Relaxed structures from a DFT study of Sc at the Σ11 (113)[1-10] symmetric tilt grain boundary in fcc Cu

They can include metastable forms and reference structures, such as a clean host or a free molecule. Learned potentials proposed many of the starting structures, and made any amorphous part.

A periodic cell (Cu107Sc), relaxed in r2SCAN:
108
Lattice="10.727 0 0 0 10.727 0 0 0 10.727" pbc="T T T"
Cu 3.589 0.001 0.001
Sc 7.151 0 0
Cu 10.712 -0.001 -0.001
Cu 1.787 1.785 0
Cu 5.301 1.849 0.003
Cu 9 1.849 0.001
Cu 0.025 3.602 0
Cu 3.549 3.602 0.001
Cu 7.151 3.559 0.001
Cu 1.787 5.363 0
Cu 5.367 5.362 0.001
Cu 8.935 5.364 -0.001
Cu 0.025 7.125 -0.001
Cu 3.55 7.124 0
Cu 1.788 8.941 0
Cu 5.302 8.877 -0.001
Cu 1.785 -0.001 1.786
Cu 5.303 -0.001 1.849
Cu 8.999 0 1.849
Cu 0.014 1.799 1.798
Cu 3.56 1.798 1.8
Cu 1.788 3.581 1.794
Cu 5.352 3.59 1.801
Cu 8.948 3.593 1.798
Cu 0.005 5.364 1.794
Cu 3.57 5.364 1.794
Cu 7.15 5.364 1.784
Cu 1.787 7.146 1.793
Cu 5.353 7.137 1.799
Cu 8.948 7.135 1.799
Cu 0.014 8.928 1.798
Cu 3.56 8.928 1.798
Cu 7.15 8.878 1.849
Cu 7.152 1.848 1.851
Cu 0.025 0 3.602
Cu 3.548 0 3.602
Cu 1.786 1.793 3.581
Cu 5.353 1.798 3.592
Cu 8.949 1.799 3.59
Cu 0.004 3.581 3.581
Cu 3.569 3.581 3.581
Cu 7.151 3.603 3.601
Cu 1.787 5.364 3.58
Cu 5.357 5.363 3.581
Cu 8.945 5.364 3.581
Cu 0.005 7.146 3.581
Cu 3.57 7.145 3.582
Cu 7.151 7.125 3.602
Cu 1.788 8.932 3.581
Cu 5.353 8.928 3.591
Cu 8.948 8.928 3.591
Cu 7.151 10.726 3.562
Cu 1.787 0 5.364
Cu 5.365 0 5.365
Cu 8.937 0 5.362
Cu 0.004 1.793 5.363
Cu 3.57 1.795 5.364
Cu 7.151 1.786 5.363
Cu 1.786 3.58 5.363
Cu 5.358 3.581 5.364
Cu 8.945 3.581 5.364
Cu 0.004 5.364 5.364
Cu 3.57 5.362 5.364
Cu 7.151 5.363 5.364
Cu 1.788 7.146 5.364
Cu 5.356 7.145 5.363
Cu 8.944 7.146 5.364
Cu 0.005 8.932 5.363
Cu 3.571 8.933 5.364
Cu 7.151 8.94 5.365
Cu 0.026 0 7.125
Cu 3.549 0 7.125
Cu 1.787 1.794 7.146
Cu 5.354 1.798 7.136
Cu 8.949 1.798 7.136
Cu 0.004 3.581 7.146
Cu 3.57 3.58 7.146
Cu 7.151 3.601 7.125
Cu 1.788 5.362 7.147
Cu 5.357 5.363 7.146
Cu 8.944 5.363 7.146
Cu 0.006 7.145 7.146
Cu 3.57 7.145 7.146
Cu 7.15 7.124 7.126
Cu 1.788 8.933 7.146
Cu 5.353 8.927 7.137
Cu 8.949 8.928 7.135
Cu 7.15 0.001 7.165
Cu 1.789 0 8.941
Cu 5.302 0 8.878
Cu 8.998 0 8.878
Cu 0.015 1.799 8.929
Cu 3.561 1.799 8.929
Cu 7.151 1.848 8.878
Cu 1.788 3.58 8.934
Cu 5.353 3.591 8.928
Cu 8.949 3.59 8.928
Cu 0.005 5.363 8.933
Cu 3.57 5.363 8.933
Cu 7.152 5.363 8.943
Cu 1.787 7.145 8.933
Cu 5.353 7.134 8.929
Cu 8.95 7.136 8.926
Cu 0.015 8.929 8.928
Cu 3.561 8.927 8.929
Cu 7.15 8.878 8.877
Cu 7.151 7.167 10.726
Cu 9 8.877 10.724

A periodic cell (Cu108Sc), relaxed in r2SCAN:
109
Lattice="10.727 0 0 0 10.727 0 0 0 10.727" pbc="T T T"
Cu 5.368 1.782 0.008
Cu 10.72 7.157 0.007
Cu 8.925 8.948 0.021
Cu 7.159 10.717 0.02
Cu 9.336 0.4 1.393
Cu 6.742 8.544 1.388
Cu 3.542 1.792 1.761
Cu 7.16 1.769 1.801
Cu 0.165 1.95 1.83
Cu 1.827 3.615 1.779
Cu 5.355 3.603 1.762
Cu 8.938 3.563 1.789
Cu 0.005 5.331 1.759
Cu 3.534 5.32 1.78
Cu 7.15 5.369 1.79
Cu 5.2 6.98 1.828
Cu 1.818 7.143 1.761
Cu 8.926 7.168 1.798
Cu 3.586 8.937 1.789
Cu 10.707 8.945 1.801
Cu 1.777 10.725 1.79
Cu 5.379 10.719 1.801
Sc 8.046 9.823 2.692
Cu 5.195 1.952 3.541
Cu 0.165 6.98 3.537
Cu 1.817 1.794 3.606
Cu 8.929 1.768 3.57
Cu 0.005 3.606 3.607
Cu 3.533 3.615 3.591
Cu 7.149 3.563 3.579
Cu 1.829 5.32 3.59
Cu 5.355 5.33 3.608
Cu 8.937 5.372 3.577
Cu 3.544 7.143 3.605
Cu 7.159 7.168 3.567
Cu 1.776 8.936 3.578
Cu 5.379 8.948 3.568
Cu 3.583 10.726 3.58
Cu 10.708 10.715 3.568
Cu 6.75 0.402 3.98
Cu 9.346 8.534 3.985
Cu 7.161 8.946 5.347
Cu 8.93 10.715 5.349
Cu 1.817 0.028 5.374
Cu 3.56 1.811 5.392
Cu 10.719 1.782 5.361
Cu 1.784 3.573 5.385
Cu 5.337 3.588 5.392
Cu 8.966 3.606 5.372
Cu 0.023 5.347 5.391
Cu 7.12 5.33 5.372
Cu 3.576 5.364 5.384
Cu 1.8 7.125 5.391
Cu 5.368 7.157 5.361
Cu 3.542 8.909 5.373
Cu 7.19 1.952 5.534
Cu 8.896 6.981 5.533
Cu 0.168 8.98 5.535
Cu 5.196 10.686 5.531
Cu 7.149 -0.001 7.144
Cu 8.938 8.935 7.143
Cu 0.005 0.028 7.186
Cu 3.533 0.01 7.196
Cu 1.784 1.804 7.154
Cu 5.337 1.812 7.169
Cu 8.966 1.794 7.185
Cu 0.016 3.573 7.153
Cu 3.563 3.584 7.163
Cu 7.138 3.616 7.197
Cu 8.948 5.32 7.197
Cu 1.795 5.355 7.164
Cu 5.344 5.364 7.153
Cu 0.022 7.125 7.168
Cu 3.576 7.131 7.153
Cu 7.121 7.142 7.186
Cu 1.828 8.925 7.197
Cu 5.356 8.909 7.185
Cu 1.826 0.009 8.902
Cu 5.356 0.027 8.91
Cu 0.024 1.812 8.928
Cu 3.575 1.804 8.943
Cu 7.121 1.792 8.909
Cu 1.795 3.584 8.932
Cu 5.343 3.573 8.943
Cu 8.949 3.615 8.902
Cu 7.138 5.321 8.903
Cu 0.015 5.363 8.944
Cu 3.565 5.352 8.933
Cu 1.784 7.131 8.943
Cu 5.337 7.124 8.928
Cu 8.963 7.143 8.912
Cu 0.004 8.909 8.91
Cu 3.532 8.927 8.9
Cu 8.938 10.726 8.949
Cu 7.149 8.937 8.952
Cu 8.898 1.949 10.563
Cu 7.186 6.985 10.568
Cu 5.195 8.977 10.559
Cu 0.16 10.687 10.564
Cu 3.544 0.027 10.722
Cu 1.8 1.811 10.704
Cu 0.022 3.587 10.704
Cu 3.575 3.572 10.712
Cu 7.122 3.603 10.722
Cu 5.336 5.345 10.704
Cu 8.966 5.332 10.722
Cu 1.784 5.363 10.711
Cu 3.561 7.125 10.704
Cu 1.817 8.909 10.723

A periodic cell (Cu175Sc), relaxed in r2SCAN with the first 24 atoms held:
176
Lattice="5.0567 -8.3857 0 5.0567 8.3857 0 0 0 24.0057" pbc="T T T"
Cu 5.689 -6.271 0
Cu 1.896 -2.078 0
Cu 4.424 -2.078 0
Cu 6.953 -2.078 0
Cu 3.16 2.115 0
Cu 5.689 2.115 0
Cu 8.217 2.115 0
Cu 4.424 6.308 0
Cu 3.16 -3.997 1.195
Cu 5.689 -3.997 1.195
Cu 1.896 0.196 1.195
Cu 4.425 0.196 1.195
Cu 6.953 0.196 1.195
Cu 9.481 0.196 1.195
Cu 3.16 4.389 1.195
Cu 5.689 4.389 1.195
Cu 3.16 -3.997 22.811
Cu 5.689 -3.997 22.811
Cu 1.896 0.196 22.811
Cu 4.425 0.196 22.811
Cu 6.953 0.196 22.811
Cu 9.481 0.196 22.811
Cu 3.16 4.389 22.811
Cu 5.689 4.389 22.811
Cu 4.427 -5.913 2.199
Cu 3.163 -1.72 2.195
Cu 5.692 -1.721 2.198
Cu 8.219 -1.721 2.196
Cu 1.899 2.473 2.198
Cu 4.427 2.473 2.198
Cu 6.957 2.473 2.198
Cu 5.691 6.664 2.197
Cu 4.431 -3.62 3.322
Cu 6.956 -3.62 3.322
Cu 0.637 0.573 3.318
Cu 3.165 0.572 3.319
Cu 5.694 0.571 3.309
Cu 8.222 0.571 3.32
Cu 4.427 4.765 3.319
Cu 6.96 4.764 3.319
Cu 5.697 -5.529 4.366
Cu 1.905 -1.339 4.358
Cu 4.435 -1.339 4.362
Cu 6.959 -1.339 4.363
Cu 3.166 2.856 4.364
Cu 5.697 2.857 4.359
Cu 8.227 2.856 4.363
Cu 4.431 7.047 4.359
Cu 4.443 0.955 5.444
Cu 6.957 0.955 5.446
Cu 3.174 -3.236 5.46
Cu 5.699 -3.237 5.469
Cu 1.908 0.956 5.455
Cu 9.491 0.956 5.455
Cu 3.168 5.15 5.461
Cu 5.699 5.148 5.454
Cu 4.438 -5.139 6.524
Cu 6.966 -5.138 6.524
Cu 0.646 -0.953 6.504
Cu 3.181 -0.952 6.51
Cu 5.703 -0.951 6.519
Cu 8.226 -0.951 6.512
Cu 4.44 3.244 6.509
Cu 6.965 3.244 6.508
Cu 5.705 -7.038 7.59
Cu 1.915 -2.851 7.602
Cu 4.444 -2.846 7.626
Cu 6.967 -2.846 7.627
Cu 3.196 1.338 7.578
Cu 5.705 1.335 7.606
Cu 8.214 1.34 7.582
Cu 4.439 5.535 7.604
Cu 1.916 -0.57 8.634
Cu 9.5 -0.568 8.635
Cu 5.708 3.609 8.646
Cu 3.169 -4.751 8.655
Cu 5.707 -4.761 8.687
Cu 4.442 -0.563 8.671
Cu 6.973 -0.563 8.672
Cu 3.19 3.632 8.655
Cu 4.413 -6.672 9.714
Cu 1.948 1.711 9.71
Cu 5.711 5.863 9.747
Cu 5.71 -2.456 9.798
Cu 3.165 -2.441 9.784
Cu 8.255 -2.441 9.783
Cu 4.454 1.724 9.778
Cu 6.964 1.726 9.78
Cu 0.655 -0.319 10.75
Cu 4.414 -4.351 10.793
Cu 7.009 -4.351 10.791
Cu 3.158 -0.167 10.81
Cu 5.708 -0.189 10.807
Cu 8.26 -0.167 10.81
Cu 4.458 4.001 10.797
Cu 6.963 4.002 10.799
Sc 5.717 -6.421 12.004
Cu 1.927 -2.137 12.004
Cu 4.447 -2.092 12.004
Cu 6.986 -2.093 12.003
Cu 3.274 2.117 12.003
Cu 5.718 2.07 12.004
Cu 8.161 2.119 12.004
Cu 4.449 6.247 12.003
Cu 4.418 -4.35 13.215
Cu 7.014 -4.352 13.214
Cu 3.167 -0.167 13.197
Cu 5.719 -0.189 13.2
Cu 8.271 -0.166 13.196
Cu 4.464 4.002 13.208
Cu 6.969 4.003 13.209
Cu 0.663 -0.319 13.257
Cu 5.714 -2.456 14.209
Cu 3.169 -2.441 14.224
Cu 8.259 -2.441 14.223
Cu 4.46 1.726 14.227
Cu 6.97 1.726 14.229
Cu 4.421 -6.673 14.295
Cu 1.956 1.712 14.295
Cu 5.714 5.863 14.259
Cu 5.714 -4.76 15.32
Cu 4.448 -0.562 15.335
Cu 6.979 -0.562 15.335
Cu 3.174 -4.752 15.351
Cu 1.921 -0.569 15.373
Cu 9.506 -0.569 15.372
Cu 3.195 3.633 15.352
Cu 5.712 3.61 15.36
Cu 5.71 -7.038 16.416
Cu 1.918 -2.851 16.403
Cu 4.448 -2.847 16.38
Cu 6.971 -2.846 16.38
Cu 3.201 1.339 16.427
Cu 5.71 1.336 16.4
Cu 8.219 1.339 16.426
Cu 4.442 5.535 16.403
Cu 4.441 -5.138 17.483
Cu 6.97 -5.138 17.483
Cu 0.649 -0.953 17.503
Cu 3.184 -0.952 17.497
Cu 5.707 -0.952 17.487
Cu 8.229 -0.951 17.496
Cu 4.443 3.244 17.498
Cu 6.969 3.243 17.498
Cu 3.177 -3.236 18.545
Cu 5.702 -3.237 18.537
Cu 3.17 5.15 18.545
Cu 1.911 0.956 18.551
Cu 4.446 0.956 18.561
Cu 6.959 0.956 18.561
Cu 9.494 0.956 18.551
Cu 5.702 5.148 18.552
Cu 5.698 -5.528 19.64
Cu 1.908 -1.339 19.648
Cu 4.436 -1.339 19.643
Cu 6.962 -1.339 19.644
Cu 3.168 2.856 19.643
Cu 5.698 2.857 19.648
Cu 8.229 2.855 19.643
Cu 4.433 7.046 19.648
Cu 4.431 -3.62 20.685
Cu 6.958 -3.62 20.684
Cu 0.638 0.573 20.687
Cu 3.167 0.571 20.687
Cu 5.695 0.571 20.696
Cu 8.223 0.571 20.687
Cu 4.428 4.765 20.687
Cu 6.961 4.764 20.687
Cu 4.427 -5.912 21.808
Cu 3.164 -1.721 21.81
Cu 5.692 -1.72 21.808
Cu 8.219 -1.721 21.81
Cu 1.899 2.473 21.807
Cu 4.427 2.472 21.808
Cu 6.956 2.472 21.808
Cu 5.692 6.665 21.809

A periodic cell (Cu175Sc), relaxed in r2SCAN with the first 24 atoms held:
176
Lattice="5.0567 -8.3857 0 5.0567 8.3857 0 0 0 24.0057" pbc="T T T"
Cu 5.689 -6.271 0
Cu 1.896 -2.078 0
Cu 4.424 -2.078 0
Cu 6.953 -2.078 0
Cu 3.16 2.115 0
Cu 5.689 2.115 0
Cu 8.217 2.115 0
Cu 4.424 6.308 0
Cu 3.16 -3.997 1.195
Cu 5.689 -3.997 1.195
Cu 1.896 0.196 1.195
Cu 4.425 0.196 1.195
Cu 6.953 0.196 1.195
Cu 9.481 0.196 1.195
Cu 3.16 4.389 1.195
Cu 5.689 4.389 1.195
Cu 3.16 -3.997 22.811
Cu 5.689 -3.997 22.811
Cu 1.896 0.196 22.811
Cu 4.425 0.196 22.811
Cu 6.953 0.196 22.811
Cu 9.481 0.196 22.811
Cu 3.16 4.389 22.811
Cu 5.689 4.389 22.811
Cu 4.429 -5.912 2.198
Cu 3.163 -1.719 2.197
Cu 5.692 -1.718 2.199
Cu 8.219 -1.717 2.199
Cu 1.899 2.476 2.197
Cu 4.425 2.474 2.198
Cu 6.955 2.473 2.189
Cu 5.69 6.668 2.197
Cu 4.431 -3.614 3.319
Cu 6.958 -3.613 3.321
Cu 0.636 0.578 3.318
Cu 3.165 0.577 3.318
Cu 5.694 0.576 3.32
Cu 8.221 0.576 3.32
Cu 4.427 4.771 3.32
Cu 6.957 4.772 3.319
Cu 5.7 2.861 4.348
Cu 8.222 2.861 4.348
Cu 5.697 -5.522 4.362
Cu 1.903 -1.33 4.361
Cu 4.434 -1.328 4.363
Cu 6.96 -1.331 4.369
Cu 3.167 2.864 4.363
Cu 4.43 7.057 4.364
Cu 3.172 -3.225 5.453
Cu 5.7 -3.222 5.465
Cu 1.906 0.968 5.455
Cu 4.437 0.966 5.457
Cu 6.964 0.964 5.461
Cu 9.49 0.966 5.458
Cu 3.169 5.164 5.465
Cu 5.697 5.161 5.454
Cu 4.428 -5.134 6.494
Cu 6.966 -5.12 6.511
Cu 0.645 -0.935 6.51
Cu 3.175 -0.935 6.509
Cu 5.705 -0.937 6.525
Cu 8.228 -0.937 6.525
Cu 6.967 3.248 6.495
Cu 4.448 3.25 6.492
Cu 5.711 -7.02 7.6
Cu 1.913 -2.844 7.592
Cu 4.434 -2.83 7.604
Cu 6.969 -2.837 7.64
Cu 3.171 1.364 7.599
Cu 5.702 1.36 7.617
Cu 8.236 1.36 7.618
Cu 4.447 5.554 7.606
Cu 3.165 -4.749 8.638
Cu 5.683 -4.748 8.639
Cu 1.914 -0.578 8.644
Cu 3.202 3.635 8.639
Cu 5.719 3.636 8.635
Cu 4.424 -0.524 8.652
Cu 6.971 -0.534 8.671
Cu 9.518 -0.522 8.651
Cu 4.465 -6.644 9.8
Cu 3.165 -2.458 9.771
Cu 5.668 -2.398 9.765
Cu 8.277 -2.398 9.765
Cu 1.918 1.674 9.767
Cu 4.424 1.74 9.799
Cu 6.972 1.741 9.79
Cu 5.723 5.926 9.771
Cu 4.346 -4.386 10.78
Cu 0.655 -0.22 10.808
Cu 3.176 -0.221 10.809
Cu 5.696 -0.158 10.809
Cu 8.249 -0.158 10.808
Cu 4.548 3.997 10.778
Cu 6.974 3.999 10.795
Sc 6.978 -4.342 10.95
Cu 5.686 -6.413 12.049
Cu 1.924 -2.144 12.001
Cu 4.472 -2.139 11.993
Cu 3.219 1.975 12.048
Cu 5.726 2.081 12.012
Cu 8.236 2.082 12.012
Cu 4.431 6.247 11.993
Cu 6.977 -1.956 12.056
Cu 4.498 -4.415 13.183
Cu 0.666 -0.255 13.215
Cu 3.187 -0.255 13.215
Cu 5.691 -0.164 13.217
Cu 8.276 -0.166 13.216
Cu 4.409 3.973 13.18
Cu 6.981 3.984 13.191
Cu 6.982 -4.431 13.415
Cu 4.46 -6.673 14.239
Cu 3.188 -2.51 14.21
Cu 5.708 -2.471 14.214
Cu 8.25 -2.471 14.214
Cu 1.924 1.666 14.249
Cu 4.443 1.713 14.239
Cu 6.98 1.718 14.218
Cu 5.713 5.877 14.21
Cu 3.181 -4.775 15.332
Cu 4.443 -0.584 15.345
Cu 6.977 -0.577 15.332
Cu 9.512 -0.584 15.345
Cu 5.716 3.611 15.331
Cu 5.681 -4.788 15.405
Cu 1.92 -0.604 15.352
Cu 3.216 3.597 15.406
Cu 5.709 -7.07 16.408
Cu 1.916 -2.87 16.389
Cu 4.437 -2.86 16.387
Cu 6.972 -2.866 16.383
Cu 3.181 1.316 16.409
Cu 5.71 1.331 16.389
Cu 8.237 1.33 16.388
Cu 4.451 5.526 16.386
Cu 4.427 -5.158 17.505
Cu 6.97 -5.164 17.503
Cu 0.649 -0.968 17.495
Cu 3.176 -0.967 17.496
Cu 5.706 -0.963 17.481
Cu 8.233 -0.963 17.481
Cu 4.457 3.228 17.506
Cu 6.97 3.232 17.487
Cu 3.172 -3.247 18.545
Cu 5.7 -3.247 18.54
Cu 4.441 0.943 18.547
Cu 6.966 0.946 18.54
Cu 9.491 0.943 18.547
Cu 3.174 5.139 18.54
Cu 5.702 5.139 18.545
Cu 1.909 0.939 18.555
Cu 5.697 -5.541 19.645
Cu 1.906 -1.348 19.648
Cu 4.436 -1.347 19.642
Cu 6.962 -1.345 19.636
Cu 3.171 2.846 19.645
Cu 5.703 2.845 19.648
Cu 8.223 2.845 19.647
Cu 4.432 7.039 19.641
Cu 4.43 -3.627 20.684
Cu 6.959 -3.625 20.681
Cu 0.636 0.564 20.687
Cu 3.168 0.564 20.688
Cu 5.696 0.567 20.686
Cu 8.221 0.566 20.685
Cu 4.431 4.759 20.685
Cu 6.959 4.758 20.685
Cu 4.427 -5.916 21.808
Cu 3.163 -1.723 21.809
Cu 5.692 -1.723 21.806
Cu 8.219 -1.723 21.806
Cu 1.899 2.47 21.807
Cu 4.427 2.47 21.809
Cu 6.956 2.469 21.812
Cu 5.69 6.663 21.809

A periodic cell (Cu175Sc), relaxed in r2SCAN with the first 24 atoms held:
176
Lattice="5.0567 -8.3857 0 5.0567 8.3857 0 0 0 24.0057" pbc="T T T"
Cu 5.689 -6.271 0
Cu 1.896 -2.078 0
Cu 4.424 -2.078 0
Cu 6.953 -2.078 0
Cu 3.16 2.115 0
Cu 5.689 2.115 0
Cu 8.217 2.115 0
Cu 4.424 6.308 0
Cu 3.16 -3.997 1.195
Cu 5.689 -3.997 1.195
Cu 1.896 0.196 1.195
Cu 4.425 0.196 1.195
Cu 6.953 0.196 1.195
Cu 9.481 0.196 1.195
Cu 3.16 4.389 1.195
Cu 5.689 4.389 1.195
Cu 3.16 -3.997 22.811
Cu 5.689 -3.997 22.811
Cu 1.896 0.196 22.811
Cu 4.425 0.196 22.811
Cu 6.953 0.196 22.811
Cu 9.481 0.196 22.811
Cu 3.16 4.389 22.811
Cu 5.689 4.389 22.811
Cu 4.428 -5.911 2.197
Cu 3.163 -1.72 2.195
Cu 5.692 -1.72 2.198
Cu 8.219 -1.72 2.199
Cu 1.899 2.476 2.199
Cu 4.426 2.475 2.197
Cu 6.955 2.477 2.196
Cu 5.69 6.667 2.195
Cu 4.431 -3.615 3.321
Cu 6.957 -3.617 3.327
Cu 0.636 0.577 3.317
Cu 3.165 0.577 3.317
Cu 5.7 0.576 3.309
Cu 8.217 0.575 3.309
Cu 4.426 4.771 3.321
Cu 6.957 4.769 3.317
Cu 5.696 -5.521 4.368
Cu 1.904 -1.332 4.355
Cu 4.435 -1.332 4.361
Cu 6.961 -1.333 4.367
Cu 3.168 2.865 4.369
Cu 5.696 2.863 4.358
Cu 8.224 2.863 4.358
Cu 4.43 7.054 4.362
Cu 1.907 0.971 5.445
Cu 4.451 0.959 5.431
Cu 9.475 0.961 5.434
Cu 3.17 -3.226 5.453
Cu 5.701 -3.226 5.471
Cu 6.963 0.961 5.453
Cu 3.168 5.159 5.471
Cu 5.699 5.159 5.454
Cu 4.426 -5.126 6.51
Cu 6.965 -5.136 6.539
Cu 0.653 -0.936 6.503
Cu 3.167 -0.938 6.502
Cu 5.7 -0.934 6.525
Cu 8.233 -0.934 6.525
Cu 6.966 3.242 6.505
Cu 4.448 3.258 6.511
Cu 5.669 -7.04 7.561
Cu 1.91 -2.878 7.599
Cu 4.417 -2.809 7.606
Cu 6.967 -2.816 7.623
Cu 3.21 1.343 7.559
Cu 5.713 1.352 7.608
Cu 8.222 1.353 7.61
Cu 4.461 5.578 7.606
Cu 5.668 -4.69 8.642
Cu 3.212 3.697 8.64
Cu 3.167 -4.76 8.667
Cu 1.915 -0.637 8.651
Cu 6.969 -0.552 8.676
Cu 4.427 -0.55 8.678
Cu 9.512 -0.55 8.678
Cu 5.712 3.624 8.668
Cu 4.372 -6.677 9.805
Cu 3.179 -2.51 9.802
Cu 5.694 -2.445 9.798
Cu 8.246 -2.446 9.799
Sc 1.919 1.737 9.829
Cu 4.519 1.707 9.804
Cu 6.973 1.717 9.803
Cu 5.705 5.876 9.802
Cu 4.463 -4.422 10.817
Cu 0.602 -0.284 10.848
Cu 3.231 -0.285 10.848
Cu 5.724 -0.208 10.831
Cu 8.223 -0.206 10.83
Cu 4.418 3.962 10.816
Cu 6.97 3.972 10.823
Cu 6.965 -4.277 10.858
Cu 4.469 -2.167 12.032
Cu 1.922 -2.149 12.019
Cu 6.979 -2.072 12.046
Cu 5.726 2.058 12.03
Cu 8.235 2.06 12.031
Cu 4.432 6.217 12.032
Cu 5.681 -6.308 12.104
Cu 3.224 2.07 12.104
Cu 4.438 -4.403 13.225
Cu 6.983 -4.394 13.225
Cu 0.663 -0.209 13.224
Cu 3.184 -0.211 13.225
Cu 5.707 -0.203 13.226
Cu 8.253 -0.204 13.225
Cu 4.466 3.982 13.225
Cu 6.98 3.983 13.216
Cu 3.183 -2.482 14.228
Cu 5.714 -2.484 14.232
Cu 8.243 -2.484 14.232
Cu 1.921 1.707 14.249
Cu 6.979 1.709 14.233
Cu 5.715 5.904 14.228
Cu 4.435 -6.68 14.264
Cu 4.465 1.706 14.263
Cu 3.18 -4.771 15.354
Cu 5.708 -4.771 15.351
Cu 1.918 -0.582 15.359
Cu 4.445 -0.582 15.354
Cu 6.975 -0.579 15.352
Cu 9.505 -0.583 15.354
Cu 3.186 3.615 15.351
Cu 5.714 3.616 15.354
Cu 5.706 -7.055 16.402
Cu 1.915 -2.861 16.397
Cu 4.442 -2.861 16.396
Cu 6.971 -2.86 16.395
Cu 3.18 1.331 16.401
Cu 5.713 1.331 16.409
Cu 8.23 1.331 16.409
Cu 4.443 5.525 16.397
Cu 4.44 -5.153 17.494
Cu 6.968 -5.151 17.491
Cu 0.647 -0.961 17.498
Cu 3.176 -0.961 17.497
Cu 5.703 -0.961 17.493
Cu 8.233 -0.96 17.494
Cu 4.44 3.233 17.495
Cu 6.968 3.234 17.496
Cu 3.173 -3.244 18.548
Cu 5.701 -3.244 18.546
Cu 1.908 0.949 18.549
Cu 4.437 0.948 18.549
Cu 9.493 0.947 18.549
Cu 3.172 5.142 18.546
Cu 5.7 5.142 18.548
Cu 6.965 0.946 18.557
Cu 5.697 -5.536 19.644
Cu 1.905 -1.343 19.646
Cu 4.434 -1.344 19.647
Cu 6.961 -1.343 19.644
Cu 5.697 2.849 19.645
Cu 8.226 2.849 19.645
Cu 3.168 2.85 19.645
Cu 4.432 7.041 19.647
Cu 4.429 -3.625 20.686
Cu 6.958 -3.625 20.686
Cu 0.637 0.568 20.686
Cu 3.166 0.568 20.687
Cu 5.692 0.568 20.689
Cu 8.223 0.567 20.689
Cu 4.429 4.761 20.686
Cu 6.958 4.761 20.686
Cu 4.426 -5.914 21.809
Cu 3.162 -1.722 21.809
Cu 5.691 -1.723 21.81
Cu 8.218 -1.723 21.809
Cu 1.898 2.47 21.808
Cu 4.427 2.472 21.808
Cu 6.955 2.471 21.809
Cu 5.691 6.663 21.809
